Relaxed structures: amorphous SiO2/HfO2 with an oxide layer of 50% Pr and 50% V

Each slab has the added oxide between SiO2 below and HfO2 above. Learned potentials melted, quenched and relaxed it. DFT then relaxed only its middle, for up to 12 steps.

A slab (Hf24O112Pr4Si24V4), relaxed in r2SCAN:
168
Lattice="10.5 0 0 0 10.5 0 0 0 30" pbc="T T F"
O 7.487 4.775 5.358
O 4.785 4.361 5.467
O 6.222 2.207 5.63
O 2.153 3.563 5.827
O 9.976 4.324 5.791
O 9.567 6.902 5.823
Si 6.265 3.812 5.916
O 1.538 8.068 6.043
O 0.274 1.742 6.117
Si 8.825 5.439 6.12
O 9.984 9.557 6.212
O 6.051 10.086 6.19
O 8.296 1.01 6.283
Si 3.409 4.463 6.35
Si 0.625 3.317 6.361
O 2.889 5.972 6.372
O 4.306 8.141 6.447
Si 6.728 1.001 6.614
Si 10.488 8.053 6.561
Si 9.77 0.587 6.704
Si 2.859 7.511 6.811
Si 5.507 8.925 7.193
O 6.395 3.799 7.536
O 8.242 5.737 7.607
O 6.797 7.999 7.631
O 0.604 3.731 7.915
O 3.838 4.085 7.884
O 6.477 1.127 8.242
O 0.049 7.833 8.213
O 9.853 0.628 8.311
Si 7.15 6.618 8.424
O 2.609 7.785 8.395
Si 5.287 4.387 8.546
O 4.895 9.647 8.511
O 5.663 5.964 8.612
Si 5.311 0.523 9.213
Si 1.314 8.268 9.219
Si 0.853 3.772 9.493
O 3.939 1.366 9.563
O 1.295 9.827 9.598
O 1.116 1.642 9.678
O 0.824 5.428 9.654
Si 10.421 0.292 9.79
O 7.818 7.066 9.788
O 5.544 3.779 10.052
O 2.37 3.547 10.173
O 9.484 9.322 10.183
Si 2.588 1.935 10.289
O 9.941 3.571 10.281
O 6.096 0.22 10.591
O 1.455 7.581 10.731
Si 8.688 8.052 10.691
Si 0.613 6.22 10.988
O 9.627 1.112 11.076
Si 9.302 2.666 11.432
O 9.685 6.931 11.44
O 7.714 3.064 11.495
Si 6.141 3.468 11.534
O 2.595 1.511 11.893
O 7.691 8.483 11.862
Si 5.794 0.608 12.112
O 5.4 2.164 12.191
O 0.988 5.488 12.406
O 5.728 4.639 12.604
O 4.502 10.215 12.61
O 9.995 3.198 12.835
O 1.867 9.592 13.028
O 7.029 0.226 13.073
V 2.954 0.315 13.111
Si 7.514 9.182 13.273
Si 0.258 4.483 13.531
Pr 0.272 7.917 13.52
O 6.314 8.364 13.951
O 8.855 9.114 14.158
V 5.56 4.636 14.396
O 9.739 5.401 14.376
O 1.328 3.866 14.582
O 3.168 0.811 14.754
O 6.998 4.06 14.906
O 4.279 3.721 15.023
O 5.324 6.243 15.145
O 1.62 6.936 15.117
Si 5.834 7.784 15.36
O 0.633 9.252 15.68
O 4.651 8.765 15.874
Hf 2.472 3.655 16.205
Pr 9.115 3.878 16.22
Hf 4.359 0.15 16.326
O 6.08 0.904 16.281
O 7.073 7.732 16.406
V 1.225 7.866 16.439
Pr 8.777 9.48 16.579
O 8.925 1.563 16.919
O 2.777 5.267 17.125
O 0.76 2.944 17.227
O 10.205 7.3 17.18
O 3.442 1.985 17.297
O 7.142 3.658 17.532
O 2.47 8.137 17.59
Hf 6.97 1.726 17.953
Pr 6.807 6.131 18.137
O 10.159 9.986 18.446
O 7.533 10.245 18.392
O 4.391 10.412 18.401
Hf 10.312 1.552 18.488
O 9.011 5.061 18.517
O 4.814 5.104 18.617
Hf 3.367 6.61 18.762
O 1.794 0.796 18.859
V 3.438 1.438 18.966
O 5.196 7.671 19.047
O 1.43 5.953 19.126
Hf 10.051 6.751 19.152
O 5.355 2.177 19.307
O 8.235 7.704 19.316
O 8.412 2.067 19.469
O 3.042 2.923 19.905
O 0.136 2.991 19.934
Hf 8.585 9.584 20.029
O 2.998 8.253 20.147
Hf 4.884 9.311 20.129
Hf 8.696 3.9 20.188
Hf 4.961 3.969 20.175
Hf 1.439 9.599 20.177
Hf 1.526 4.338 20.282
O 0.028 8.226 20.372
O 6.837 4.824 20.495
O 3.375 0.256 20.675
O 10.262 0.293 20.749
O 3.373 5.354 20.689
O 6.698 10.175 20.744
O 10.166 5.343 20.771
O 1.526 4.153 22.337
O 5.029 4.15 22.336
O 8.523 4.152 22.334
O 1.53 9.403 22.341
O 5.024 9.402 22.335
O 8.525 9.401 22.338
O 1.526 1.431 22.533
O 5.024 1.43 22.534
O 8.526 1.428 22.532
O 1.527 6.681 22.532
O 5.026 6.679 22.529
O 8.527 6.68 22.532
Hf 3.275 0.316 22.823
Hf 6.774 0.317 22.82
Hf 10.276 0.318 22.822
Hf 3.276 5.567 22.818
Hf 6.775 5.567 22.818
Hf 10.275 5.568 22.819
Hf 1.526 2.904 23.922
Hf 5.025 2.904 23.922
Hf 8.525 2.905 23.919
Hf 1.528 8.152 23.924
Hf 5.026 8.153 23.92
Hf 8.526 8.153 23.923
O 3.274 1.757 24.349
O 6.776 1.758 24.344
O 10.275 1.759 24.347
O 3.277 4.199 24.294
O 6.776 4.201 24.296
O 10.273 4.2 24.293
O 3.277 7.006 24.345
O 6.777 7.008 24.344
O 10.277 7.008 24.346
O 3.279 9.448 24.3
O 6.773 9.45 24.294
O 10.275 9.449 24.297

A slab (Hf24O112Pr4Si24V4), relaxed in r2SCAN:
168
Lattice="10.5 0 0 0 10.5 0 0 0 30" pbc="T T F"
O 8.751 1.072 5.498
O 0.899 1.515 5.615
O 9.747 3.645 5.705
O 7.981 8.925 5.775
O 6.188 0.344 5.976
O 3.649 1.097 6.03
O 9.071 6.394 5.982
Si 9.928 2.061 6.085
Si 7.746 10.481 6.215
O 7.373 4.471 6.354
Si 8.949 4.845 6.487
Si 2.13 1.106 6.613
Si 8.864 7.868 6.657
O 10.311 8.581 6.736
Si 5.07 1.144 6.828
O 5.533 2.681 6.994
O 1.906 10.106 7.19
Si 6.373 3.944 7.505
O 9.815 1.931 7.714
O 2.064 2.247 7.746
O 8.029 0.079 7.821
O 5.334 5.141 7.846
Si 0.784 9.171 7.873
O 9.45 4.824 8.044
O 8.181 7.773 8.142
O 4.922 0.519 8.328
O 1.421 7.861 8.559
Si 9.256 0.728 8.653
O 7.304 3.575 8.798
O 10.433 10.126 8.885
O 3.167 4.187 8.995
Si 4.35 5.271 9.114
Si 2.384 2.801 9.21
O 3.718 6.763 9.194
Si 8.605 4.415 9.344
Si 4.824 1.109 9.847
Si 8.037 7.341 9.777
Si 2.368 7.428 9.825
O 3.381 1.802 9.948
O 1.065 2.891 10.044
O 8.609 5.867 10.02
O 8.646 0.996 10.105
O 5.915 2.186 10.363
O 9.221 3.513 10.492
O 4.958 4.995 10.547
O 6.548 7.064 10.466
O 1.428 6.427 10.77
O 2.84 8.639 10.768
O 4.873 10.291 10.759
O 8.815 8.242 10.9
Si 0.06 3.096 11.233
Si 6.07 5.789 11.395
Si 3.611 9.783 11.642
Si 8.695 1.101 11.715
O 6.989 4.48 11.698
Si 6.35 2.93 11.765
O 10.239 1.691 12.004
O 2.667 0.472 12.088
O 0.612 4.229 12.223
Si 1.41 5.639 12.187
O 7.651 2.133 12.319
O 8.346 10.22 12.434
O 2.944 5.368 12.535
Si 8.738 8.66 12.497
O 5.179 2.81 12.814
O 5.382 6.283 12.789
O 4.455 9.242 12.974
O 10.171 8.761 13.29
O 7.825 7.722 13.449
O 0.692 6.369 13.48
O 2.119 8.681 13.505
Si 4.091 5.726 13.589
Pr 1.413 0.607 13.879
Si 0.843 7.91 14.045
O 9.656 1.519 14.47
V 3.875 8.705 14.533
O 4.286 4.609 14.691
O 3.553 6.88 14.665
Pr 4.867 2.351 14.962
O 2.682 2.005 15.23
O 5.375 8.602 15.28
Hf 7.245 7.76 15.385
O 3.002 9.717 15.565
O 7.818 9.672 15.649
O 0.821 7.827 15.661
O 7.922 4.517 15.858
V 9.781 1.425 16.08
Pr 10.385 5.435 16.086
O 5.967 6.308 16.247
O 0.605 0.289 16.266
O 5.568 0.5 16.475
O 2.077 4.74 16.492
Hf 3.813 5.651 16.522
O 10.31 2.998 16.605
O 8.717 7.135 16.563
O 8.206 1.351 16.842
O 5.251 3.936 16.828
V 6.77 4.812 17
V 6.983 10.375 17.013
Hf 1.757 9.087 17.31
Pr 1.913 2.351 17.439
O 3.109 7.542 17.459
O 6.956 8.859 17.977
O 2.804 0.229 18.082
O 7.366 3.592 18.282
O 10.459 8.822 18.339
O 10.291 5.861 18.381
O 3.822 5.398 18.541
O 7.157 6.016 18.492
O 10.343 1.161 18.602
Hf 8.819 7.39 18.643
O 7.002 0.708 18.747
Hf 8.565 2.021 18.909
Hf 3.514 7.245 19.5
O 1.829 3.62 19.592
O 2.156 8.761 19.619
O 4.846 8.784 19.8
Hf 7.179 4.716 20.038
Hf 10.394 10.156 19.986
Hf 3.404 10.369 20.003
O 9.063 3.625 20.088
Hf 0.25 4.858 20.053
O 8.572 8.874 20.061
Hf 6.672 9.766 20.061
O 5.487 3.551 20.192
Hf 3.751 4.346 20.232
O 1.935 6.114 20.522
O 8.797 6.169 20.505
O 1.657 0.724 20.59
O 5.181 0.7 20.575
O 8.772 0.865 20.58
O 4.98 6.125 20.594
O 3.481 4.892 22.187
O 6.983 4.894 22.184
O 10.489 4.9 22.189
O 3.483 10.144 22.182
O 6.987 10.143 22.183
O 10.482 10.149 22.184
O 3.484 2.17 22.379
O 6.986 2.17 22.378
O 10.485 2.177 22.375
O 3.484 7.419 22.381
O 6.986 7.42 22.379
O 10.486 7.426 22.378
Hf 1.732 1.059 22.665
Hf 5.234 1.057 22.666
Hf 8.736 1.058 22.668
Hf 1.734 6.307 22.673
Hf 5.234 6.306 22.67
Hf 8.737 6.309 22.669
Hf 3.484 3.642 23.77
Hf 6.985 3.641 23.768
Hf 10.486 3.643 23.77
Hf 3.486 8.893 23.767
Hf 6.987 8.893 23.768
Hf 10.486 8.895 23.768
O 1.735 4.936 24.149
O 5.233 4.935 24.142
O 8.732 4.935 24.14
O 1.733 10.188 24.137
O 5.234 10.185 24.139
O 8.733 10.186 24.143
O 1.733 2.494 24.194
O 5.235 2.493 24.192
O 8.737 2.494 24.196
O 1.735 7.747 24.197
O 5.235 7.744 24.193
O 8.736 7.744 24.195

A slab (Hf24O112Pr4Si24V4), relaxed in r2SCAN:
168
Lattice="10.5 0 0 0 10.5 0 0 0 31" pbc="T T F"
O 8.5 3.417 5.496
O 6.526 1.433 6.014
Si 7.221 2.867 6.416
O 3.839 0.305 6.584
O 5.876 3.805 6.629
Si 9.366 3.855 6.886
Si 5.399 0.698 6.981
O 9.153 5.465 7.038
O 0.466 3.497 7.106
O 6.089 9.77 7.248
O 1.533 9.385 7.435
Si 2.679 0.043 7.732
O 3.312 3.668 7.729
O 8.234 2.994 7.768
O 7.688 7.738 7.826
Si 4.943 3.433 7.939
O 1.906 1.447 7.964
Si 1.785 3.06 8.031
O 5.182 1.82 8.171
Si 8.811 6.591 8.159
O 10.291 7.312 8.351
Si 6.584 8.789 8.416
Si 1.046 8.331 8.614
O 5.242 8.067 9.039
O 5.672 4.279 9.119
O 2.461 7.602 9.057
O 3.459 9.999 9.078
O 8.081 5.749 9.356
O 1.367 3.552 9.527
O 7.314 9.8 9.465
Si 3.756 8.474 9.61
O 0.505 9.265 9.828
O 9.618 1.018 10.028
O 3.585 2.371 10.301
O 8.489 3.359 10.453
Si 0.275 0.084 10.7
O 1.559 1.042 10.737
Si 2.016 2.6 10.727
Si 8.351 4.948 10.73
Si 5.653 4.335 10.777
Si 6.791 10.194 10.944
O 5.277 0.297 11.055
Si 8.854 1.953 11.1
O 3.591 8.378 11.204
Si 4.625 1.756 11.364
O 5.842 2.818 11.354
O 6.903 5.143 11.404
O 4.362 4.982 11.51
O 1.282 6.934 11.474
O 7.652 0.927 11.619
O 9.609 5.424 11.62
O 9.252 7.974 11.941
O 6.81 8.926 11.936
O 1.953 3.176 12.203
Si 10.328 6.776 12.193
Si 2.54 7.677 12.228
O 10.329 10.327 12.261
O 9.741 2.273 12.42
O 3.994 1.725 12.867
Si 7.969 8.265 12.956
Si 4.204 5.332 13.115
O 3.422 6.732 13.17
O 1.817 8.713 13.226
V 10.282 1.017 13.616
Si 2.771 2.662 13.642
O 7.68 6.88 13.686
O 0.124 6.693 13.802
O 3.194 4.277 13.89
O 1.371 1.665 14.031
O 8.094 9.432 14.047
Pr 6.627 0.607 14.087
O 5.477 5.239 14.066
O 9.054 1.322 14.668
V 0.921 8.318 14.777
O 0.36 9.922 14.922
O 3.334 2.336 15.234
O 6.764 2.801 15.188
Pr 8.807 5.81 15.226
O 4.728 10.266 15.322
O 2.199 8.353 15.786
Pr 4.744 4.129 15.89
Pr 2.347 0.397 16.025
O 10.252 7.509 16.103
O 6.83 0.574 16.557
O 0.656 2.321 16.713
V 7.415 2.378 16.72
O 8.786 3.603 16.749
Si 5.443 10.195 16.759
O 7.757 6.579 17.128
O 5.826 8.658 17.139
O 4.694 5.787 17.488
O 6.251 2.97 17.674
Si 7.1 7.903 17.765
Hf 10.153 8.479 17.831
O 4.424 0.35 17.856
V 10.065 2.7 17.857
O 8.264 9.069 17.919
O 0.953 10.07 17.889
O 8.858 1.417 18.064
O 0.639 2.345 19.245
O 9.506 4.133 19.236
O 9.863 6.984 19.176
Hf 4.76 5.596 19.349
O 6.758 7.312 19.273
O 3.277 4.316 19.442
O 6.53 4.68 19.666
Hf 8.316 5.715 19.711
O 2.882 9.405 19.673
Hf 1.141 0.244 19.843
O 9.983 9.403 19.76
O 6.407 9.972 19.77
Hf 8.342 0.245 19.861
Hf 4.46 0.263 19.91
O 2.718 1.334 20.471
O 5.035 2.047 20.625
O 7.832 2 20.594
O 4.589 7.158 20.696
O 10.049 1.056 20.902
Hf 9.959 3.061 20.977
Hf 3.079 3.242 21.041
O 1.302 6.991 21.13
Hf 6.473 8.358 21.095
Hf 6.475 3.305 21.168
Hf 10.093 7.989 21.195
Hf 2.88 8.148 21.218
O 8.25 7.016 21.29
O 1.214 3.917 21.576
O 8.346 4.385 21.559
O 1.22 9.538 21.643
O 4.718 9.559 21.632
O 8.146 9.564 21.593
O 4.717 4.391 21.671
O 2.981 3.112 23.272
O 6.477 3.116 23.274
O 9.983 3.12 23.27
O 2.982 8.364 23.263
O 6.482 8.367 23.267
O 9.982 8.369 23.271
O 2.983 0.391 23.465
O 6.484 0.395 23.46
O 9.983 0.396 23.457
O 2.982 5.638 23.459
O 6.483 5.642 23.462
O 9.981 5.646 23.468
Hf 1.232 9.778 23.749
Hf 4.734 9.777 23.749
Hf 8.233 9.779 23.75
Hf 1.229 4.527 23.754
Hf 4.732 4.523 23.753
Hf 8.233 4.53 23.755
Hf 2.983 7.111 24.846
Hf 2.983 1.861 24.856
Hf 6.483 1.861 24.855
Hf 9.984 1.863 24.852
Hf 6.483 7.114 24.85
Hf 9.983 7.117 24.856
O 1.229 3.155 25.228
O 4.728 3.156 25.232
O 8.235 3.155 25.225
O 1.235 8.406 25.222
O 4.732 8.406 25.221
O 8.232 8.408 25.223
O 1.231 0.713 25.278
O 4.735 0.714 25.277
O 8.234 0.713 25.278
O 1.235 5.965 25.279
O 4.732 5.965 25.273
O 8.23 5.966 25.284

A slab (Hf24O112Pr4Si24V4), relaxed in r2SCAN:
168
Lattice="10.5 0 0 0 10.5 0 0 0 30" pbc="T T F"
O 1.021 2.878 5.432
O 8.848 3.365 5.412
O 9.662 0.844 5.562
O 3.728 3.622 5.597
O 1.872 5.429 5.619
O 8.555 5.945 5.641
O 8.934 8.699 5.559
O 5.6 1.878 5.9
O 6.349 4.383 5.893
Si 10.038 2.383 5.952
Si 2.183 3.877 6.027
Si 7.954 4.515 6.158
O 3.03 7.819 6.246
Si 5.149 3.364 6.345
Si 8.817 10.15 6.294
Si 9.135 7.288 6.361
O 4.617 9.996 6.414
O 7.244 10.468 6.411
O 0.26 7.228 6.538
Si 1.817 6.752 6.574
Si 5.798 0.552 6.79
Si 4.233 8.568 7.081
O 5.679 7.827 7.276
O 10.024 2.492 7.579
O 2.139 3.711 7.648
O 8.223 7.359 7.719
O 8.171 4.303 7.773
O 9.385 9.998 7.795
O 4.959 3.397 7.973
O 2.187 6.271 8.085
O 5.723 0.973 8.372
Si 6.803 7.678 8.445
Si 9.48 3.697 8.521
O 0.044 4.913 8.624
O 3.749 8.803 8.595
O 1.15 9.013 8.592
Si 1.66 4.864 8.68
Si 5.175 2.303 9.135
Si 10.202 9.527 9.076
O 6.343 6.349 9.269
O 6.925 8.853 9.525
Si 2.502 9.146 9.494
O 2.752 0.184 9.765
O 9.056 3.216 9.962
O 9.403 8.515 10.039
O 3.911 2.257 10.135
O 6.402 2.727 10.106
O 1.93 4.524 10.237
O 0.028 0.225 10.29
O 4.356 4.994 10.449
Si 5.605 5.994 10.639
O 2.521 8.259 10.827
Si 7.964 8.704 10.784
Si 3.418 0.951 11.022
Si 3.04 4.753 11.407
O 5.031 7.296 11.428
Si 6.563 3.393 11.516
Si 9.498 3.423 11.475
O 6.613 4.997 11.492
O 7.87 7.174 11.487
Si 0.52 0.872 11.731
O 4.663 0.392 11.822
O 0.198 2.487 11.806
O 9.738 4.971 11.883
O 7.599 9.672 11.947
O 2.118 0.972 12.004
Si 3.459 7.601 11.995
O 8.054 2.922 12.155
O 2.772 6.144 12.216
O 3.236 3.671 12.567
V 8.779 6.251 12.615
O 5.913 2.824 12.893
O 10.329 0.352 13.107
O 3.695 8.475 13.272
Pr 5.723 9.626 13.348
O 9.8 7.373 13.441
Si 7.403 2.447 13.812
O 7.841 5.59 13.796
O 7.423 0.852 14.063
O 8.905 2.872 14.43
Pr 4.204 3.406 14.565
Hf 9.621 1.012 14.85
O 7.486 8.248 14.795
V 9.082 8.011 14.999
O 6.537 3.043 15.132
O 5.011 5.395 15.571
O 9.858 9.456 15.625
O 4.852 1.153 15.705
O 4.736 8.67 15.843
Pr 7.465 5.009 16.056
O 0.448 1.666 16.153
O 9.364 6.862 16.203
O 8.136 1.14 16.445
V 6.544 1.566 16.527
O 2.413 6.571 16.799
Hf 4.637 6.948 16.782
O 2.132 10.229 16.956
Hf 4.119 10.161 17.029
O 2.143 3.712 17.129
O 6.522 6.639 17.438
O 6.553 3.043 17.523
Pr 0.448 8.748 17.614
O 6.117 0.233 17.667
Hf 1.47 1.655 17.832
V 2.305 5.237 17.857
O 4.118 8.492 18.369
O 3.463 1.335 18.468
O 3.931 5.287 18.465
O 8.683 8.544 18.465
O 8.745 4.837 18.583
O 0.386 0.256 18.917
O 8.219 1.469 19.101
O 1.123 5.634 19.073
Hf 7.741 6.801 19.107
Hf 7.372 3.365 19.333
Hf 7.454 10.004 19.293
O 0.503 2.833 19.387
O 6.477 5.243 19.842
O 6.537 8.132 19.929
O 5.715 2.866 20.218
Hf 10.113 4.791 20.192
O 5.724 10.451 20.213
Hf 9.853 1.345 20.288
Hf 4.274 1.398 20.322
Hf 4.589 8.567 20.347
Hf 4.614 4.805 20.402
O 9.019 6.406 20.662
O 3.348 3.221 20.841
O 8.846 3.238 20.821
O 3.833 6.673 20.811
O 8.715 10.207 20.827
O 3.33 10.114 20.852
O 4.759 1.401 22.487
O 10.006 1.398 22.467
O 4.757 4.899 22.486
O 10.007 4.893 22.471
O 4.76 8.395 22.485
O 10.007 8.399 22.469
O 2.231 1.397 22.674
O 7.478 1.394 22.671
O 2.233 4.893 22.677
O 7.478 4.896 22.664
O 2.234 8.398 22.676
O 7.479 8.394 22.661
Hf 8.596 3.145 22.949
Hf 8.597 6.645 22.949
Hf 8.595 10.144 22.948
Hf 3.349 3.145 22.972
Hf 3.35 6.646 22.969
Hf 3.348 10.148 22.969
Hf 0.755 1.395 24.057
Hf 6.014 1.393 24.068
Hf 0.759 4.892 24.059
Hf 6.014 4.894 24.066
Hf 0.758 8.396 24.057
Hf 6.016 8.392 24.064
O 4.72 3.149 24.446
O 9.964 3.144 24.424
O 4.719 6.646 24.445
O 9.965 6.646 24.423
O 4.718 10.148 24.441
O 9.963 10.15 24.423
O 1.906 3.142 24.493
O 7.162 3.146 24.482
O 1.905 6.645 24.486
O 7.163 6.645 24.48
O 1.904 10.145 24.49
O 7.162 10.139 24.482

A slab (Hf24O112Pr4Si24V4), relaxed in r2SCAN:
168
Lattice="10.5 0 0 0 10.5 0 0 0 30" pbc="T T F"
O 0.058 4.29 5.218
O 0.013 8.662 5.21
O 9.067 2.102 5.327
O 8.322 10.027 5.289
O 1.52 6.485 5.461
O 8.272 7.332 5.484
O 6.614 1.457 5.608
O 2.605 4.09 5.583
O 2.578 8.879 5.55
O 8.034 4.657 5.681
Si 9.26 3.594 5.887
Si 1.286 8.006 5.939
Si 9.034 8.709 5.86
Si 8.101 0.973 5.963
Si 1.323 4.971 5.958
O 4.821 10.1 5.973
O 4.25 2.17 6.067
O 4.728 7.453 6.104
O 4.949 4.838 6.406
Si 3.943 8.838 6.4
Si 5.319 1.043 6.463
Si 3.852 3.66 6.496
Si 8.076 6.075 6.487
Si 5.199 6.271 7.11
O 6.773 6.34 7.371
O 9.481 3.463 7.504
O 9.126 8.83 7.484
O 8.233 0.871 7.586
O 1.112 4.947 7.586
O 9.29 6.03 7.569
O 1.049 8.034 7.551
O 3.565 8.89 7.979
O 5.707 0.946 8.054
O 3.523 3.583 8.056
Si 10.117 4.784 8.208
Si 10.39 8.672 8.487
O 4.507 6.543 8.558
Si 7.152 0.854 8.805
O 1.491 1.993 8.833
O 0.327 10.127 9.012
Si 4.095 7.972 9.241
Si 2.661 3.025 9.292
O 7.371 2.38 9.459
O 9.586 4.363 9.69
O 10.234 7.637 9.728
Si 0.657 0.977 9.834
O 5.364 8.696 9.944
O 7.378 10.293 9.936
O 9.735 1.724 10.13
Si 8.751 2.968 10.059
O 1.879 4.198 10.12
O 3.761 2.429 10.348
O 7.79 7.768 10.408
O 3.061 7.7 10.451
Si 6.777 8.979 10.655
Si 9.284 7.601 11.066
O 1.334 0.761 11.247
O 5.025 4.572 11.379
O 8.315 3.455 11.593
Si 4.198 3.128 11.733
Si 1.64 4.512 11.691
O 9.215 6.104 11.732
O 1.496 6.114 11.81
Si 2.499 7.381 11.951
O 9.644 8.741 12.095
O 6.787 9.408 12.249
O 0.247 3.97 12.323
Si 9.271 4.635 12.314
O 6.057 7.096 12.266
O 2.865 3.763 12.475
V 5.076 5.774 12.626
O 5.166 2.279 12.657
O 2.052 8.61 12.801
O 3.62 6.58 12.923
Pr 0.574 10.248 13.108
Si 6.662 8.239 13.384
Pr 7.157 2.445 13.6
O 8.564 4.501 13.767
O 5.781 5.141 14.022
O 7.827 7.316 14.037
O 8.552 0.645 14.352
O 5.702 8.755 14.553
O 1.274 0.933 15.077
Hf 7.517 5.633 15.113
O 6.834 3.597 15.779
O 3.707 4.445 15.783
O 4.345 1.526 15.913
V 8.638 0.16 15.998
O 9.62 9.341 16.257
O 8.938 5.064 16.437
O 4.133 7.202 16.364
Hf 2.425 1.095 16.54
O 7.006 7.065 16.586
Hf 5.68 8.509 16.56
O 7.069 10.134 16.588
Hf 5.041 3.119 16.709
V 3.67 5.688 16.935
O 8.832 1.583 17
O 2.857 9.79 17.113
Hf 8.284 3.517 17.638
Pr 9.265 7.128 17.586
O 2.225 5.784 17.766
O 3.282 2.652 17.975
O 4.896 4.978 17.982
O 6.44 2.697 18.196
O 1.15 0.966 18.412
O 5.538 9.075 18.519
O 7.656 5.085 18.819
O 0.572 8.217 18.824
Pr 6.986 0.476 18.923
Hf 2.068 9.607 18.907
O 10.453 5.474 18.972
O 9.338 2.933 19.345
O 9.17 10.319 19.486
Hf 1.629 6.474 19.643
O 3.112 8.022 19.593
V 3.282 2.256 19.669
O 3.517 0.562 19.826
Hf 5.843 4.862 19.823
O 8.568 7.325 19.758
Hf 10.408 1.363 19.999
O 4.564 3.162 20.3
O 5.628 6.702 20.292
Hf 9.113 5.256 20.434
O 1.825 2.74 20.493
Hf 4.941 8.554 20.481
Hf 9.748 8.648 20.616
O 0.987 9.978 20.75
O 6.193 10.144 20.827
O 7.282 3.925 20.945
O 0.212 6.908 21.14
O 2.422 5.696 21.227
O 8.502 0.922 21.895
O 0.477 1.466 22.101
O 10.466 4.43 22.063
O 3.533 9.132 22.054
O 8.454 5.785 22.289
O 8.627 8.615 22.345
O 5.038 4.999 22.405
O 5.942 8.373 22.486
Hf 1.545 3.168 22.651
Hf 6.529 3.48 22.672
Hf 1.831 10.322 22.686
O 5.834 1.558 22.826
Hf 6.971 10.219 22.754
Hf 1.437 6.429 22.908
O 0.979 8.398 23.023
O 2.858 1.718 23.178
Hf 7.109 6.902 23.434
Hf 9.529 1.404 23.596
O 8.162 2.899 23.718
O 2.473 4.624 23.657
Hf 9.318 4.712 23.814
Hf 4.317 8.539 23.889
O 7.039 4.975 24.12
O 3.021 6.952 24.115
Hf 9.702 8.682 24.055
O 0.125 3.092 24.239
Hf 4.327 5.212 24.22
O 0.35 10.454 24.207
Hf 4.444 1.309 24.259
O 10.401 6.372 24.3
O 8.351 10.36 24.262
O 3.122 10.101 24.419
O 5.635 10.119 24.38
O 4.775 3.259 24.734
O 5.406 6.925 24.653
O 8.168 7.66 24.826
